Relaxed surfaces of CsHg5Cl11 (C2/m)

Miller indices refer to the conventional cell with roughly a = 11.9 Å, b = 14.3 Å, c = 6.7 Å, beta = 119.9°. A slab's termination, or an adsorbate's site, needn't be the most stable one. Unless it was free, the lattice is the bulk crystal's, which may come from another functional.

A (010) slab (22 Cl, 2 Cs and 10 Hg atoms), relaxed in r2SCAN+rVV10:
34
Lattice="6.6241 0 0 -0.9079 10.1701 0 0 0 29.6524" pbc="T T F"
Cl 5.07 0.745 8.191
Cl 0.646 9.425 8.191
Hg 3.224 1.864 9.021
Hg 2.492 8.307 9.021
Cl 1.373 3.176 9.447
Cl 4.344 6.994 9.447
Cs 0 0 11.289
Cl 3.312 0 11.352
Cl 4.614 3.546 11.394
Hg 2.858 5.085 11.369
Cl 1.102 6.624 11.394
Cl 1.195 2.979 13.047
Cl 4.521 7.191 13.047
Hg 3.145 1.898 13.737
Hg 2.572 8.273 13.737
Cl 5.066 0.777 14.479
Cl 0.65 9.393 14.479
Cl 4.416 4.308 15.174
Cl 1.3 5.862 15.174
Hg 6.338 3.188 15.916
Hg -0.621 6.983 15.916
Cl 1.663 2.106 16.606
Cl 4.053 8.064 16.606
Hg 0 0 18.284
Cl 4.868 1.539 18.259
Cl -0.454 5.085 18.3
Cl 0.848 8.631 18.259
Cs 2.858 5.085 18.363
Cl 1.486 1.909 20.206
Cl 4.231 8.261 20.206
Hg 6.258 3.222 20.631
Hg -0.542 6.949 20.631
Cl 4.412 4.34 21.461
Cl 1.304 5.83 21.461

A (010) slab with CO added as an adsorbate (1 C, 22 Cl, 2 Cs, 10 Hg and 1 O atoms), relaxed in r2SCAN+rVV10 with the first 17 atoms held:
36
Lattice="6.6241 0 0 -0.9079 10.1701 0 0 0 29.6524" pbc="T T F"
Cl 5.07 0.745 6.941
Cl 0.646 9.425 6.941
Hg 3.224 1.864 7.771
Hg 2.492 8.307 7.771
Cl 1.373 3.176 8.197
Cl 4.344 6.994 8.197
Cs 0 0 10.039
Cl 3.312 0 10.102
Cl 4.614 3.546 10.144
Hg 2.858 5.085 10.119
Cl 1.102 6.624 10.144
Cl 1.195 2.979 11.797
Cl 4.521 7.191 11.797
Hg 3.145 1.898 12.487
Hg 2.572 8.273 12.487
Cl 5.066 0.777 13.229
Cl 0.65 9.393 13.229
Cl 4.417 4.303 13.916
Cl 1.303 5.857 13.914
Hg -0.284 3.183 14.659
Hg -0.623 6.972 14.651
Cl 1.662 2.091 15.343
Cl 4.054 8.055 15.343
Cl 4.865 1.506 17.008
Cl 6.171 5.066 17.03
Cl 0.855 8.612 17.003
Hg -0.906 10.144 17.028
Cs 2.859 5.08 17.104
Cl 1.494 1.934 18.904
Cl 4.212 8.208 18.919
Hg 6.243 3.214 19.34
Hg -0.537 6.939 19.389
Cl 4.388 4.294 20.201
Cl 1.287 5.768 20.213
C 1.121 9.262 20.688
O 1.994 9.729 21.222
